Relaxed point defects in OAl2C7Si6 (Pmc21)

Each is one defect in a periodic cell, named by the atoms that it adds and removes. Nearby atoms may have rearranged, and its site needn't be the most stable one. Unless it was free, the lattice is the bulk crystal's, which may come from another functional.

One interstitial C atom (Al24C85O12Si72, charge +2), loosely relaxed in r2SCAN:
193
Lattice="0 0 -10.1225 9.3305 0 -5.0613 0 -21.3961 0" pbc="T T T"
Al 6.222 -20.346 -13.431
Al 7.805 -1.879 -13.424
Si 6.222 -9.823 -13.254
Si 7.78 -7.176 -13.265
Si 6.222 -4.526 -13.274
Si 7.779 -17.776 -13.239
Si 6.223 -15.12 -13.239
Si 7.778 -12.47 -13.244
O 6.224 -0.845 -12.905
C 7.773 -19.623 -12.703
O 9.306 -0.883 -12.741
C 6.222 -16.912 -12.602
C 4.667 -14.249 -12.611
C 7.779 -14.25 -12.611
C 6.223 -11.593 -12.618
C 4.668 -8.938 -12.628
C 7.777 -8.938 -12.626
C 6.221 -6.288 -12.64
C 4.663 -3.639 -12.624
C 7.779 -3.638 -12.625
Al 6.228 -0.547 -11.134
Al 1.562 -19.523 -10.808
Al 4.648 -19.453 -10.789
Al 7.798 -19.451 -10.789
Si 4.666 -3.752 -10.785
Si 7.776 -3.745 -10.783
Si 1.568 -3.6 -10.755
Al 3.208 -0.914 -10.833
Al 9.234 -0.914 -10.831
Si 3.106 -16.86 -10.703
Si 6.222 -16.85 -10.702
Si 1.556 -14.226 -10.708
Si 4.665 -14.224 -10.708
Si 7.78 -14.224 -10.708
Si 3.11 -11.585 -10.716
Si 6.222 -11.586 -10.716
Si 1.555 -8.938 -10.725
Si 4.664 -8.946 -10.726
Si 7.78 -8.946 -10.725
Si 3.109 -6.297 -10.737
Si 6.223 -6.334 -10.743
O 3.16 -20.551 -10.183
O 9.284 -20.551 -10.182
O 6.224 -20.424 -10.155
C 1.653 -1.782 -10.231
C 4.905 -1.704 -10.223
C 7.537 -1.712 -10.213
C 1.563 -17.748 -10.063
C 4.665 -17.697 -10.06
C 7.781 -17.696 -10.06
C 0.004 -15.108 -10.078
C 3.108 -15.097 -10.078
C 6.222 -15.09 -10.077
C 1.555 -12.454 -10.083
C 4.665 -12.453 -10.084
C 7.779 -12.453 -10.084
C 0.001 -9.802 -10.091
C 3.109 -9.805 -10.093
C 6.222 -9.805 -10.093
C 4.663 -7.158 -10.101
C 7.781 -7.158 -10.099
C 1.556 -7.146 -10.099
C 0.014 -4.475 -10.106
C 3.114 -4.484 -10.099
C 6.222 -4.532 -10.107
C 9.329 -4.484 -10.1
C 6.215 -2.039 -9.704
Al 0 -20.444 -8.277
Al 3.118 -20.443 -8.264
Al 9.327 -20.441 -8.265
Al 1.597 -1.865 -8.297
Al 6.223 -20.382 -8.229
Si 1.559 -17.79 -8.185
Si 4.662 -17.762 -8.187
Si 7.783 -17.761 -8.187
Si 0.003 -15.122 -8.177
Si 3.108 -15.119 -8.175
Si 6.223 -15.116 -8.175
Si 1.555 -12.469 -8.182
Si 4.666 -12.469 -8.182
Si 7.779 -12.469 -8.182
Si 0.001 -9.824 -8.189
Si 3.11 -9.824 -8.191
Si 6.222 -9.824 -8.19
Si 1.558 -7.177 -8.196
Si 4.665 -7.18 -8.194
Si 7.778 -7.18 -8.192
Si 0.022 -4.523 -8.209
Si 3.111 -4.531 -8.191
Si 6.221 -4.539 -8.191
Al 4.766 -1.872 -8.176
Al 7.687 -1.867 -8.17
C 1.554 -19.619 -7.663
C 4.652 -19.573 -7.673
C 7.793 -19.572 -7.673
O 3.14 -0.871 -7.68
O 9.306 -0.87 -7.681
C 0.001 -11.592 -7.554
C 3.111 -11.592 -7.556
C 6.223 -11.593 -7.556
C 1.555 -8.94 -7.565
C 4.666 -8.943 -7.566
C 7.778 -8.943 -7.564
C 0.001 -6.285 -7.575
C 3.109 -6.293 -7.572
C 6.221 -6.3 -7.571
C 1.562 -3.651 -7.568
C 4.663 -3.685 -7.572
C 7.78 -3.683 -7.573
O 6.224 -0.756 -7.563
C 0.006 -16.916 -7.542
C 3.107 -16.909 -7.541
C 6.223 -16.905 -7.54
C 1.556 -14.246 -7.548
C 4.666 -14.247 -7.549
C 7.78 -14.247 -7.549
Al 4.644 -19.5 -5.77
Al 7.802 -19.499 -5.77
Al 3.059 -0.937 -5.755
Al 1.554 -19.523 -5.747
Si 0.004 -11.584 -5.652
Si 3.113 -11.583 -5.654
Si 6.222 -11.585 -5.654
Si 1.556 -8.937 -5.664
Si 4.666 -8.935 -5.665
Si 7.778 -8.935 -5.663
Si 0.002 -6.296 -5.676
Si 3.107 -6.276 -5.67
Si 6.223 -6.281 -5.669
Si 1.545 -3.599 -5.693
Si 4.657 -3.616 -5.695
Si 7.787 -3.616 -5.696
Al 6.222 -0.911 -5.694
Si 0.009 -16.859 -5.641
Si 3.108 -16.875 -5.64
Si 6.222 -16.875 -5.639
Si 1.559 -14.225 -5.647
Si 4.667 -14.231 -5.648
Si 7.778 -14.231 -5.647
O 6.223 -20.506 -5.151
C 1.459 -1.782 -5.167
C 4.636 -1.799 -5.204
C 7.808 -1.799 -5.205
O 3.105 -20.541 -5.127
C 1.552 -17.747 -5.002
C 4.665 -17.744 -4.993
C 7.78 -17.744 -4.993
C 0.007 -15.096 -5.017
C 3.112 -15.108 -5.017
C 6.222 -15.107 -5.017
C 1.56 -12.454 -5.022
C 4.667 -12.457 -5.023
C 7.777 -12.457 -5.023
C 0.004 -9.805 -5.029
C 3.112 -9.801 -5.032
C 6.222 -9.802 -5.033
C 1.556 -7.146 -5.037
C 4.664 -7.144 -5.043
C 7.78 -7.143 -5.04
C 3.1 -4.474 -5.044
C 6.222 -4.475 -5.048
Al 4.641 -1.877 -3.299
Al 3.113 -20.443 -3.216
Al 1.52 -1.864 -3.235
Si 1.555 -17.79 -3.124
Si 4.665 -17.776 -3.116
Si 0.007 -15.119 -3.115
Si 3.112 -15.122 -3.116
Si 1.559 -12.469 -3.121
Si 4.667 -12.47 -3.122
Si 0.003 -9.825 -3.126
Si 3.113 -9.822 -3.131
Si 1.556 -7.177 -3.135
Si 4.664 -7.175 -3.145
Si 0.002 -4.53 -3.131
Si 3.09 -4.523 -3.149
C 1.561 -19.617 -2.602
C 4.671 -19.623 -2.581
O 3.135 -0.881 -2.618
C 0.008 -16.908 -2.48
C 3.109 -16.916 -2.481
C 1.559 -14.246 -2.487
C 0.004 -11.593 -2.492
C 3.113 -11.59 -2.495
C 1.559 -8.94 -2.504
C 0.004 -6.293 -2.513
C 3.113 -6.286 -2.513
C 1.551 -3.651 -2.507
Al 0.054 -0.936 -0.693
Si 0.007 -16.875 -0.579
Si 0.002 -11.583 -0.591
Si 0.005 -6.276 -0.61
O 0.009 -20.542 -0.067

One interstitial C atom (Al24C85O12Si72, charge +4), loosely relaxed in r2SCAN:
193
Lattice="0 0 -10.1225 9.3305 0 -5.0613 0 -21.3961 0" pbc="T T T"
C 9.329 -9.799 -15.159
Al 6.22 -20.488 -13.32
Si 7.79 -17.783 -13.277
Si 6.22 -15.12 -13.275
Si 7.774 -12.446 -13.273
Si 6.22 -9.797 -13.259
Si 9.328 -9.798 -13.259
Al 7.795 -1.893 -13.347
Si 7.776 -7.154 -13.245
Si 6.22 -4.515 -13.231
C 7.805 -19.604 -12.81
C 7.773 -14.249 -12.658
O 6.221 -0.867 -12.733
C 6.22 -16.919 -12.641
C 6.22 -11.588 -12.641
C 9.328 -11.588 -12.638
C 4.665 -8.934 -12.624
C 7.775 -8.934 -12.624
C 6.22 -6.284 -12.611
C 4.663 -3.65 -12.584
C 7.778 -3.651 -12.584
Al 4.65 -19.527 -10.899
Al 7.79 -19.527 -10.898
Al 6.22 -1.03 -10.873
Al 1.551 -19.532 -10.817
Si 3.081 -16.86 -10.767
Si 4.637 -14.203 -10.766
Si 7.803 -14.203 -10.766
Al 3.114 -0.963 -10.799
Al 9.325 -0.963 -10.8
Si 6.22 -16.872 -10.749
Si 1.548 -14.205 -10.749
Si 3.103 -11.558 -10.74
Si 6.22 -11.558 -10.744
Si 1.554 -8.918 -10.723
Si 4.665 -8.915 -10.725
Si 7.776 -8.915 -10.725
Si 3.109 -6.269 -10.711
Si 6.22 -6.27 -10.712
Si 1.555 -3.609 -10.713
Si 4.664 -3.62 -10.71
Si 7.776 -3.62 -10.71
O 6.22 -20.521 -10.292
O 3.16 -20.501 -10.19
O 9.28 -20.501 -10.191
C 1.563 -1.779 -10.185
C 4.671 -1.773 -10.173
C 7.769 -1.773 -10.173
C 1.554 -17.739 -10.105
C 4.651 -17.743 -10.127
C 7.789 -17.742 -10.129
C 3.104 -15.101 -10.127
C 6.22 -15.099 -10.13
C 4.665 -12.451 -10.116
C 7.776 -12.451 -10.115
C 1.554 -12.449 -10.113
C 3.111 -9.797 -10.097
C 6.22 -9.798 -10.098
C 9.33 -9.798 -10.097
C 1.556 -7.145 -10.083
C 4.665 -7.141 -10.083
C 7.775 -7.142 -10.083
C 0.004 -4.48 -10.069
C 3.109 -4.477 -10.07
C 6.22 -4.479 -10.07
Al 6.219 -20.783 -8.495
Al 0.066 -20.478 -8.267
Al 3.203 -20.468 -8.285
Al 9.237 -20.47 -8.284
Si 4.523 -17.703 -8.304
Si 7.917 -17.704 -8.305
Si 6.22 -14.839 -8.317
Al 1.559 -1.878 -8.272
Al 4.645 -1.941 -8.265
Al 7.796 -1.941 -8.265
Si 1.543 -17.789 -8.231
Si 0.003 -15.11 -8.222
Si 3.085 -15.092 -8.234
Si 1.549 -12.444 -8.214
Si 4.659 -12.412 -8.222
Si 7.781 -12.413 -8.221
Si 3.11 -9.795 -8.198
Si 6.22 -9.79 -8.198
Si 1.554 -7.16 -8.183
Si 4.663 -7.159 -8.182
Si 7.777 -7.16 -8.182
Si 0.005 -4.516 -8.17
Si 3.105 -4.53 -8.17
Si 6.22 -4.536 -8.17
C 1.648 -19.595 -7.689
C 4.883 -19.563 -7.645
C 7.556 -19.563 -7.649
C 0.005 -16.907 -7.59
C 3.075 -16.88 -7.576
C 4.659 -14.257 -7.582
C 7.782 -14.257 -7.582
C 1.551 -14.236 -7.589
C 3.106 -11.591 -7.573
C 6.22 -11.586 -7.577
C 1.553 -8.94 -7.562
C 4.664 -8.938 -7.562
C 7.777 -8.938 -7.562
O 6.221 -0.943 -7.62
O 0.014 -0.85 -7.646
O 3.168 -0.825 -7.646
O 9.273 -0.825 -7.646
C 6.22 -18.898 -7.499
C 6.22 -17.401 -7.485
C 0.002 -6.286 -7.549
C 3.106 -6.294 -7.548
C 6.22 -6.298 -7.549
C 4.663 -3.688 -7.523
C 7.778 -3.688 -7.524
C 1.562 -3.648 -7.527
Al 1.559 -19.531 -5.756
Si 0.028 -16.859 -5.705
Si 3.101 -16.863 -5.668
Si 1.561 -14.205 -5.688
Si 4.663 -14.215 -5.668
Si 7.777 -14.216 -5.669
Si 0.006 -11.558 -5.678
Si 3.111 -11.562 -5.67
Si 6.22 -11.561 -5.671
Si 9.329 -11.563 -5.671
Si 1.556 -8.918 -5.661
Si 4.664 -8.916 -5.661
Si 7.775 -8.916 -5.661
Si 1.554 -3.609 -5.651
Si 4.661 -3.625 -5.651
Si 7.777 -3.625 -5.651
Al 3.107 -0.974 -5.734
Al 6.22 -1.004 -5.709
Al 4.656 -19.565 -5.588
Al 7.782 -19.565 -5.589
Si 6.22 -16.914 -5.582
Si 0 -6.269 -5.649
Si 3.108 -6.27 -5.647
Si 6.219 -6.271 -5.648
O 6.22 -20.551 -5.129
O 3.1 -20.528 -5.142
C 0.005 -15.101 -5.065
C 3.11 -15.1 -5.062
C 6.221 -15.123 -5.084
C 1.556 -12.45 -5.051
C 4.667 -12.455 -5.052
C 7.773 -12.456 -5.052
C 1.547 -1.779 -5.124
C 4.655 -1.801 -5.128
C 7.786 -1.801 -5.128
C 1.556 -17.739 -5.043
C 4.648 -17.732 -5.031
C 7.793 -17.733 -5.032
C 3.111 -9.799 -5.036
C 6.22 -9.798 -5.037
C 1.554 -7.145 -5.022
C 4.664 -7.143 -5.022
C 7.776 -7.143 -5.022
C 0.001 -4.478 -5.009
C 3.105 -4.48 -5.008
C 6.22 -4.482 -5.008
Al 3.044 -20.478 -3.205
Si 1.565 -17.79 -3.17
Si 4.649 -17.782 -3.154
Si 0.025 -15.093 -3.172
Si 3.106 -15.11 -3.16
Si 1.561 -12.445 -3.152
Si 4.666 -12.446 -3.151
Al 1.553 -1.879 -3.211
Al 4.647 -1.892 -3.224
Si 0 -9.796 -3.136
Si 3.112 -9.799 -3.136
Si 1.556 -7.16 -3.122
Si 4.664 -7.155 -3.122
Si 0.004 -4.53 -3.109
Si 3.106 -4.516 -3.109
C 4.634 -19.603 -2.688
C 1.461 -19.596 -2.626
O 3.097 -0.85 -2.585
C 0.034 -16.881 -2.516
C 3.103 -16.908 -2.528
C 1.558 -14.236 -2.527
C 4.667 -14.249 -2.536
C 0.004 -11.591 -2.512
C 3.112 -11.588 -2.516
C 1.557 -8.94 -2.5
C 0.004 -6.294 -2.487
C 3.109 -6.285 -2.488
C 1.548 -3.648 -2.466
Al 0.002 -0.975 -0.673
Si 0.009 -16.863 -0.607
Si 0.001 -6.27 -0.587
O 0.011 -20.529 -0.082
C 0 -15.1 -0.001

One interstitial C atom (Al24C85O12Si72, charge -2), loosely relaxed in r2SCAN:
193
Lattice="0 0 -10.1225 9.3305 0 -5.0613 0 -21.3961 0" pbc="T T T"
C 9.322 -15.106 -15.151
Al 7.77 -1.831 -13.413
Si 9.327 -15.13 -13.25
Si 7.77 -12.469 -13.261
Si 6.217 -9.809 -13.278
Si 9.324 -9.808 -13.279
Si 7.771 -7.148 -13.294
Si 6.222 -4.491 -13.308
Si 9.318 -4.491 -13.308
Al 6.202 -20.423 -13.178
Si 7.771 -17.828 -13.18
Si 6.215 -15.13 -13.25
C 7.771 -8.93 -12.657
C 6.22 -6.278 -12.671
C 9.322 -6.277 -12.671
C 7.77 -3.627 -12.655
O 6.212 -0.868 -12.722
O 9.329 -0.869 -12.724
C 6.202 -16.897 -12.616
C 4.659 -14.235 -12.626
C 7.771 -14.241 -12.624
C 6.217 -11.583 -12.64
C 9.325 -11.583 -12.642
C 7.771 -19.596 -12.525
Al 4.638 -19.534 -10.779
Si 1.546 -8.912 -10.755
Si 4.66 -8.909 -10.753
Si 7.77 -8.91 -10.754
Si 3.096 -6.253 -10.771
Si 6.217 -6.245 -10.766
Si 9.323 -6.245 -10.766
Si 1.533 -3.557 -10.791
Si 4.64 -3.608 -10.808
Si 7.77 -3.561 -10.764
Al 6.178 -0.977 -10.807
Al 3.067 -0.947 -10.843
Al 1.539 -19.536 -10.728
Si 3.109 -16.883 -10.697
Si 6.207 -16.856 -10.72
Si 1.548 -14.234 -10.72
Si 4.655 -14.217 -10.721
Si 7.771 -14.225 -10.719
Si 3.102 -11.567 -10.737
Si 6.215 -11.568 -10.736
Si 9.327 -11.569 -10.738
Al 7.778 -19.542 -10.443
C 4.602 -1.846 -10.294
C 1.475 -1.748 -10.276
O 6.032 -20.63 -10.208
C 7.769 -1.769 -10.21
O 3.102 -20.532 -10.15
C 1.559 -17.721 -10.053
C 7.772 -17.598 -10.115
C 3.107 -15.094 -10.087
C 6.202 -15.074 -10.09
C 1.548 -12.448 -10.105
C 4.656 -12.436 -10.105
C 7.771 -12.44 -10.105
C 3.102 -9.789 -10.122
C 6.215 -9.79 -10.12
C 9.326 -9.791 -10.122
C 1.543 -7.14 -10.137
C 4.659 -7.134 -10.136
C 7.77 -7.138 -10.135
C 3.088 -4.484 -10.15
C 6.211 -4.472 -10.146
C 9.329 -4.472 -10.146
O 0.087 -20.485 -9.968
C 4.669 -17.734 -10.046
Al 4.565 -1.939 -8.384
Al 1.512 -1.844 -8.352
Al 6.178 -20.562 -8.263
C 7.769 -19.526 -8.312
Si 7.77 -17.708 -8.259
Al 7.77 -1.747 -8.257
Al 3.128 -20.44 -8.236
Si 1.567 -17.79 -8.175
Si 4.681 -17.812 -8.162
Si 3.111 -15.129 -8.183
Si 6.21 -15.119 -8.186
Si 1.551 -12.465 -8.202
Si 4.66 -12.46 -8.201
Si 7.771 -12.462 -8.202
Si 3.104 -9.802 -8.217
Si 6.217 -9.804 -8.216
Si 9.325 -9.804 -8.218
Si 1.543 -7.153 -8.233
Si 4.662 -7.147 -8.232
Si 7.771 -7.144 -8.231
Si 3.094 -4.523 -8.248
Si 6.217 -4.481 -8.239
Si 9.323 -4.481 -8.239
Al 0.007 -20.424 -8.119
O 5.988 -1.02 -7.82
O 3.075 -0.866 -7.715
C 1.593 -19.566 -7.626
C 4.69 -19.604 -7.593
C 0.009 -16.897 -7.555
C 1.553 -14.236 -7.565
C 4.659 -14.229 -7.561
C 7.771 -14.233 -7.566
C 3.105 -11.577 -7.58
C 6.216 -11.579 -7.579
C 9.326 -11.579 -7.58
C 1.546 -8.931 -7.596
C 4.662 -8.929 -7.596
C 7.771 -8.926 -7.596
C 3.098 -6.299 -7.612
C 6.218 -6.274 -7.611
C 9.323 -6.274 -7.611
C 1.549 -3.658 -7.624
C 4.634 -3.693 -7.603
C 7.77 -3.617 -7.607
C 3.118 -16.899 -7.538
C 6.218 -16.887 -7.536
C 9.322 -16.887 -7.537
C 7.767 -20.7 -7.088
Al 6.296 -0.779 -5.905
Al 9.247 -0.784 -5.899
Al 3.144 -0.946 -5.782
Al 1.574 -19.533 -5.718
Al 4.673 -19.535 -5.666
Si 0.006 -16.855 -5.658
Si 1.556 -14.216 -5.66
Si 4.663 -14.232 -5.658
Si 7.772 -14.234 -5.662
Si 3.109 -11.567 -5.676
Si 6.218 -11.573 -5.675
Si 9.324 -11.574 -5.677
Si 1.551 -8.909 -5.693
Si 4.665 -8.911 -5.693
Si 7.77 -8.91 -5.693
Si 3.115 -6.253 -5.709
Si 6.22 -6.24 -5.707
Si 9.322 -6.24 -5.707
Si 1.569 -3.606 -5.746
Si 4.678 -3.556 -5.73
Si 7.77 -3.55 -5.725
Al 0.029 -0.977 -5.747
Si 3.102 -16.882 -5.635
Si 6.22 -16.9 -5.638
Si 9.323 -16.901 -5.639
Al 7.77 -19.669 -5.51
O 0.17 -20.625 -5.15
C 1.606 -1.843 -5.233
C 7.769 -1.768 -5.205
C 4.737 -1.746 -5.216
O 3.107 -20.531 -5.09
C 3.109 -9.789 -5.06
C 6.218 -9.795 -5.059
C 9.324 -9.796 -5.06
C 1.552 -7.134 -5.076
C 4.668 -7.139 -5.076
C 7.771 -7.136 -5.074
C 3.122 -4.482 -5.089
C 6.224 -4.468 -5.085
C 9.317 -4.468 -5.085
C 7.771 -17.787 -4.994
C 1.544 -17.733 -4.985
C 4.652 -17.719 -4.992
C 0.01 -15.073 -5.029
C 3.105 -15.092 -5.026
C 6.221 -15.105 -5.029
C 7.771 -12.45 -5.043
C 1.556 -12.435 -5.044
C 4.663 -12.447 -5.043
O 6.123 -20.48 -4.905
Al 1.643 -1.936 -3.322
Al 4.699 -1.842 -3.292
Al 0.03 -20.561 -3.197
Al 3.081 -20.44 -3.175
Si 3.107 -9.801 -3.156
Si 4.667 -7.154 -3.171
Si 1.548 -7.146 -3.172
Si 3.115 -4.522 -3.187
Si 1.529 -17.811 -3.101
Si 4.643 -17.789 -3.114
Si 0.002 -15.119 -3.124
Si 3.101 -15.129 -3.121
Si 1.552 -12.459 -3.14
Si 4.66 -12.464 -3.14
O 0.221 -1.016 -2.756
O 3.135 -0.865 -2.654
C 4.615 -19.565 -2.564
C 3.113 -6.298 -2.551
C 4.661 -3.657 -2.564
C 1.52 -19.603 -2.533
C 3.093 -16.899 -2.477
C 1.553 -14.228 -2.5
C 3.106 -11.576 -2.518
C 1.548 -8.928 -2.536
C 4.665 -8.931 -2.534
C 1.576 -3.691 -2.542

One interstitial C atom (Al24C85O12Si72, charge -4), loosely relaxed in r2SCAN:
193
Lattice="0 0 -10.1225 9.3305 0 -5.0613 0 -21.3961 0" pbc="T T T"
Si 6.221 -15.146 -13.254
Si 9.329 -15.146 -13.254
Si 7.775 -12.48 -13.261
Si 6.218 -9.822 -13.264
Si 7.775 -7.168 -13.263
Si 6.207 -4.553 -13.296
Al 6.19 -20.444 -13.244
Si 7.775 -17.804 -13.214
Al 7.776 -1.912 -12.957
C 7.775 -19.59 -12.693
C 7.776 -3.872 -12.702
O 6.146 -0.814 -12.682
C 6.209 -16.904 -12.611
C 4.664 -14.244 -12.635
C 7.775 -14.245 -12.63
C 6.22 -11.597 -12.635
C 4.656 -8.96 -12.638
C 7.775 -8.957 -12.638
C 6.198 -6.34 -12.641
C 4.685 -3.664 -12.601
Al 4.491 -19.439 -10.921
Al 1.468 -19.55 -10.834
Si 7.776 -3.839 -10.844
Al 3.151 -0.944 -10.758
Al 7.771 -19.73 -10.695
Si 3.092 -16.859 -10.742
Si 6.223 -16.93 -10.707
Si 9.327 -16.93 -10.707
Si 7.775 -14.252 -10.726
Si 1.547 -14.227 -10.733
Si 4.668 -14.245 -10.732
Si 3.107 -11.589 -10.734
Si 6.221 -11.588 -10.732
Si 9.328 -11.588 -10.732
Si 1.556 -8.922 -10.735
Si 4.656 -8.937 -10.734
Si 7.775 -8.936 -10.735
Si 3.114 -6.253 -10.728
Si 6.197 -6.302 -10.734
Si 1.572 -3.584 -10.727
Si 4.704 -3.572 -10.708
C 7.776 -2.13 -10.635
Al 6.351 -0.817 -10.639
Al 9.2 -0.816 -10.641
O 5.795 -20.401 -10.372
O 3.027 -20.517 -10.23
C 1.585 -1.811 -10.165
O 0.001 -20.536 -10.115
C 7.775 -17.796 -10.053
C 1.543 -17.711 -10.12
C 4.62 -17.687 -10.092
C -0.001 -15.086 -10.098
C 3.099 -15.076 -10.109
C 6.222 -15.112 -10.101
C 9.328 -15.112 -10.102
C 4.667 -12.458 -10.107
C 7.775 -12.462 -10.104
C 1.549 -12.448 -10.105
C -0.001 -9.801 -10.106
C 3.107 -9.818 -10.108
C 6.217 -9.815 -10.107
C 1.558 -7.157 -10.109
C 4.651 -7.183 -10.102
C 7.775 -7.177 -10.111
C 6.202 -4.573 -10.093
C 0.016 -4.498 -10.127
C 3.124 -4.49 -10.088
C 4.728 -1.788 -10.143
C 7.775 -21.308 -9.496
Al 7.777 -1.683 -8.583
Al 6.395 -20.476 -8.363
Al 9.157 -20.475 -8.365
Al 3.169 -20.435 -8.308
Al 0.03 -20.443 -8.181
Si 1.569 -17.781 -8.245
Si 4.681 -17.827 -8.215
Si 3.116 -15.133 -8.206
Si 6.221 -15.137 -8.199
Si 1.555 -12.479 -8.202
Si 4.667 -12.475 -8.203
Si 7.775 -12.474 -8.2
Si 0.002 -9.822 -8.203
Si 3.114 -9.823 -8.205
Si 6.221 -9.815 -8.203
Si 9.329 -9.814 -8.203
Si 1.566 -7.177 -8.205
Si 4.666 -7.152 -8.201
Si 7.775 -7.153 -8.206
Si 0.014 -4.553 -8.235
Si 3.104 -4.492 -8.184
Si 6.234 -4.472 -8.196
Si 9.318 -4.472 -8.197
Al 1.532 -1.839 -8.237
Al 4.689 -1.834 -8.213
Si 7.775 -17.818 -8.141
C 1.628 -19.537 -7.769
C 4.746 -19.616 -7.702
C 0.01 -16.904 -7.55
C 3.122 -16.891 -7.582
C 6.216 -16.879 -7.563
C 1.556 -14.244 -7.573
C 4.668 -14.233 -7.576
C 7.775 -14.235 -7.57
C 0 -11.596 -7.574
C 3.112 -11.595 -7.576
C 6.221 -11.588 -7.574
C 9.329 -11.588 -7.574
C 1.564 -8.96 -7.577
C 4.667 -8.943 -7.576
C 7.775 -8.94 -7.576
C 0.022 -6.34 -7.58
C 3.109 -6.298 -7.572
C 6.227 -6.286 -7.578
C 9.324 -6.286 -7.578
C 7.776 -3.543 -7.596
O 0.076 -0.814 -7.62
O 3.091 -0.849 -7.625
C 1.536 -3.665 -7.539
C 4.652 -3.666 -7.544
O 6.136 -0.916 -7.503
C 7.776 -19.472 -7.433
Al 1.729 -19.44 -5.86
Al 4.753 -19.551 -5.773
Si 3.128 -16.86 -5.68
Si 6.233 -16.879 -5.665
Si 9.317 -16.879 -5.665
Si 1.552 -14.245 -5.671
Si 4.672 -14.228 -5.672
Si 7.775 -14.233 -5.666
Si 3.112 -11.589 -5.672
Si 6.221 -11.576 -5.67
Si 9.329 -11.575 -5.67
Si 1.562 -8.937 -5.673
Si 4.663 -8.923 -5.673
Si 7.775 -8.915 -5.671
Si 0.023 -6.303 -5.673
Si 3.106 -6.254 -5.666
Si 6.219 -6.254 -5.681
Si 4.647 -3.585 -5.666
Si 7.775 -3.531 -5.653
Al 6.245 -0.981 -5.661
Al 9.305 -0.981 -5.662
Al 3.068 -0.944 -5.697
Al 7.776 -19.514 -5.589
Si 1.516 -3.572 -5.647
O 0.429 -20.405 -5.309
O 3.194 -20.518 -5.168
O 6.219 -20.537 -5.052
C 4.677 -17.712 -5.058
C 6.204 -4.498 -5.066
C 1.493 -1.789 -5.083
C 4.634 -1.812 -5.104
C 1.6 -17.687 -5.031
C 7.775 -17.677 -4.952
C 3.121 -15.077 -5.047
C 6.221 -15.086 -5.037
C 1.553 -12.457 -5.046
C 4.67 -12.448 -5.044
C 7.775 -12.448 -5.042
C 0.002 -9.815 -5.046
C 3.112 -9.819 -5.047
C 6.221 -9.802 -5.045
C 1.57 -7.183 -5.042
C 4.663 -7.158 -5.048
C 7.775 -7.149 -5.044
C 0.019 -4.574 -5.031
C 3.096 -4.491 -5.027
C 7.775 -1.817 -4.914
Al 3.05 -20.435 -3.247
Si 1.539 -17.827 -3.153
Si 4.65 -17.781 -3.184
Al 1.532 -1.834 -3.153
Al 4.688 -1.838 -3.177
Si -0.001 -15.137 -3.138
Si 3.103 -15.133 -3.145
Si 1.552 -12.474 -3.142
Si 4.664 -12.479 -3.141
Si 3.105 -9.823 -3.144
Si 1.554 -7.151 -3.14
Si 4.653 -7.177 -3.143
Si 3.115 -4.492 -3.123
C 4.593 -19.537 -2.707
C 1.474 -19.616 -2.641
O 3.129 -0.849 -2.563
C 0.003 -16.878 -2.502
C 3.098 -16.891 -2.521
C 1.552 -14.232 -2.514
C 3.107 -11.595 -2.515
C 1.553 -8.942 -2.515
C 3.112 -6.297 -2.51
C 1.569 -3.665 -2.482
O 0.085 -0.916 -2.443
Si 0.001 -6.254 -0.62
